Relaxed structures: Fd-3m LiGa(111) on Fm-3m TaN(100)

3 cells of LiGa(111) on 5 of TaN(100), with [10-1] along [001]; the film is strained by +1.1% and −2.7% in the plane and +0.3% along its normal. The learned potential PET-MAD placed the film on the substrate, for up to three pairs of terminations. DFT then relaxed up to 6 Å on each side of the interface, with the rest of the substrate held and the rest of the film rigid, and the same atoms of each slab alone.

The interface (24 Ga, 24 Li, 30 N and 30 Ta atoms), relaxed in r2SCAN+rVV10:
108
Lattice="3.1032 3.1032 0 -9.3095 6.2063 0 0 0 40.32" pbc="T T F"
N -3.381 3.003 6.686
N -0.277 3.003 6.686
N 2.826 3.003 6.686
N -6.484 6.106 6.686
N -3.381 6.106 6.686
Ta -1.831 1.448 7.047
Ta 1.273 1.448 7.047
Ta -4.934 4.551 7.047
Ta -1.831 4.551 7.047
Ta -4.934 7.654 7.047
Ta -3.341 3.025 8.972
Ta -0.238 3.025 8.972
Ta 2.865 3.025 8.972
Ta -6.444 6.128 8.972
Ta -3.341 6.128 8.972
N -1.789 1.476 9.223
N 1.314 1.476 9.223
N -4.892 4.58 9.223
N -1.789 4.58 9.223
N -4.892 7.683 9.223
N -3.404 3.011 11.227
N -0.301 3.011 11.227
N 2.802 3.011 11.227
N -6.507 6.114 11.227
N -3.404 6.114 11.227
Ta -1.844 1.462 11.438
Ta 1.259 1.462 11.438
Ta -4.947 4.565 11.438
Ta -1.844 4.565 11.438
Ta -4.947 7.668 11.438
Ta -3.081 3.188 13.419
Ta -0.039 3.233 13.424
Ta -9.26 6.246 13.412
Ta -6.194 6.301 13.413
Ta -3.098 6.288 13.39
N 1.524 1.647 13.647
N -1.533 1.609 13.651
N -4.672 4.721 13.725
N -1.565 4.767 13.702
N -4.623 7.831 13.685
N -3.184 6.208 15.633
N -3.118 3.102 15.72
N -0.205 3.214 15.685
N -9.269 6.199 15.688
N -6.288 6.286 15.734
Ta -1.61 1.493 15.844
Ta 1.413 1.725 15.838
Ta -1.694 4.775 15.938
Ta -4.635 7.725 15.889
Ta -4.716 4.642 15.972
Ta -0.021 0.133 17.824
Ta 0.143 3.036 17.922
Ta -6.169 6.292 17.897
N -1.633 1.716 17.962
Ta -3.228 3.309 17.969
Ta -3.195 6.441 17.983
N -7.647 7.763 18.022
N -1.539 4.724 18.065
N -4.724 7.952 18.087
N -4.677 4.822 18.243
Li -1.589 1.692 19.842
Li -1.367 4.573 19.977
Li -4.671 4.802 20.191
Ga 0.775 2.452 20.849
Ga -4.019 7.252 20.802
Li -9.019 6.051 21.069
Ga -3.09 3.202 21.308
Ga -6.518 6.658 21.362
Ga -2.441 5.681 22.137
Ga -1.333 1.478 22.272
Li -0.687 3.928 22.852
Li -4.923 5.067 22.932
Li -4.563 7.807 23.355
Li 1.244 1.99 23.451
Li -3.107 3.241 23.892
Ga -1.333 1.465 24.798
Ga -2.447 5.681 24.751
Ga -6.501 6.638 24.795
Ga -0.647 3.889 25.613
Ga -4.785 4.923 25.613
Ga -8.923 5.958 25.613
Li 1.078 2.163 26.504
Li -3.059 3.198 26.504
Li -4.094 7.335 26.504
Li -1.335 1.474 27.392
Li -2.37 5.612 27.392
Li -6.508 6.646 27.392
Ga -0.644 3.886 28.283
Ga -4.782 4.92 28.283
Ga -8.92 5.954 28.283
Ga 1.089 2.147 29.161
Ga -3.048 3.182 29.161
Ga -4.083 7.319 29.161
Li -1.305 1.433 30.052
Li -2.34 5.571 30.052
Li -6.477 6.605 30.052
Li -0.589 3.824 31.004
Li -4.726 4.858 31.004
Li -5.761 8.996 31.004
Ga 1.152 2.083 31.973
Ga -2.986 3.118 31.973
Ga -4.02 7.255 31.973
Ga -1.255 1.385 32.693
Ga -2.289 5.522 32.693
Ga -6.427 6.556 32.693
Li -0.543 3.776 33.749
Li -4.681 4.81 33.749
Li -5.715 8.947 33.749

The slab of Fm-3m TaN(100) alone (30 N and 30 Ta atoms), relaxed in r2SCAN+rVV10:
60
Lattice="3.1032 3.1032 0 -9.3095 6.2063 0 0 0 25.6" pbc="T T F"
N -3.381 3.003 7.037
N -0.277 3.003 7.037
N 2.826 3.003 7.037
N -6.484 6.106 7.037
N -3.381 6.106 7.037
Ta -1.831 1.448 7.399
Ta 1.273 1.448 7.399
Ta -4.934 4.551 7.399
Ta -1.831 4.551 7.399
Ta -4.934 7.654 7.399
Ta -3.341 3.025 9.324
Ta -0.238 3.025 9.324
Ta 2.865 3.025 9.324
Ta -6.444 6.128 9.324
Ta -3.341 6.128 9.324
N -1.789 1.476 9.575
N 1.314 1.476 9.575
N -4.892 4.58 9.575
N -1.789 4.58 9.575
N -4.892 7.683 9.575
N -3.404 3.011 11.579
N -0.301 3.011 11.579
N 2.802 3.011 11.579
N -6.507 6.114 11.579
N -3.404 6.114 11.579
Ta -1.844 1.462 11.79
Ta 1.259 1.462 11.79
Ta -4.947 4.565 11.79
Ta -1.844 4.565 11.79
Ta -4.947 7.668 11.79
Ta 0.024 0.088 13.751
Ta -3.082 3.194 13.753
Ta 0.027 3.19 13.753
Ta -6.181 6.294 13.754
Ta -3.075 6.291 13.752
N -1.539 1.634 14.042
N 1.566 1.632 14.043
N -4.642 4.737 14.044
N -1.536 4.733 14.043
N -4.641 7.838 14.042
N -3.159 3.134 16.027
N -0.056 3.138 16.025
N 3.05 3.136 16.024
N -6.264 6.24 16.026
N -3.157 6.241 16.026
Ta -1.607 1.59 16.245
Ta 1.492 1.594 16.246
Ta -4.714 4.697 16.246
Ta -1.611 4.692 16.245
Ta -4.714 7.797 16.244
Ta 0.036 0.138 18.165
Ta -3.068 3.247 18.166
Ta 0.037 3.244 18.166
Ta -6.166 6.345 18.166
Ta -3.062 6.343 18.166
N -1.527 1.683 18.564
N 1.578 1.682 18.565
N -4.627 4.787 18.569
N -1.523 4.787 18.566
N -4.628 7.888 18.563

The strained slab of Fd-3m LiGa(111) alone (24 Ga and 24 Li atoms), relaxed in r2SCAN+rVV10:
48
Lattice="3.1032 3.1032 0 -9.3095 6.2063 0 0 0 26.88" pbc="T T F"
Li -0.896 3.734 6.49
Li -5.033 4.769 6.49
Li -6.068 8.905 6.49
Ga 0.851 1.992 7.623
Ga -3.286 3.027 7.623
Ga -4.32 7.165 7.623
Ga -1.528 1.288 8.342
Ga -2.562 5.426 8.343
Ga -6.699 6.461 8.343
Li -0.837 3.695 9.319
Li -4.974 4.731 9.318
Li -6.007 8.868 9.319
Li 0.898 1.95 10.31
Li -3.242 2.983 10.31
Li -4.274 7.121 10.311
Ga -1.501 1.244 11.215
Ga -2.536 5.381 11.215
Ga -6.673 6.416 11.215
Ga -0.793 3.644 12.107
Ga -4.931 4.679 12.107
Ga -5.965 8.816 12.107
Li 0.933 1.919 12.998
Li -3.205 2.953 12.998
Li -4.239 7.091 12.998
Li -1.481 1.23 13.887
Li -2.516 5.367 13.887
Li -6.653 6.402 13.887
Ga -0.79 3.641 14.777
Ga -4.928 4.675 14.777
Ga -5.962 8.813 14.777
Ga 0.943 1.903 15.655
Ga -3.194 2.937 15.655
Ga -4.228 7.075 15.655
Li -1.451 1.189 16.546
Li -2.485 5.326 16.546
Li -6.623 6.361 16.546
Li -0.735 3.579 17.498
Li -4.872 4.614 17.498
Li -5.907 8.751 17.498
Ga 1.006 1.839 18.467
Ga -3.131 2.873 18.467
Ga -4.165 7.011 18.467
Ga -1.401 1.14 19.188
Ga -2.435 5.278 19.188
Ga -6.573 6.312 19.188
Li -0.689 3.531 20.243
Li -4.826 4.565 20.243
Li -5.861 8.703 20.243
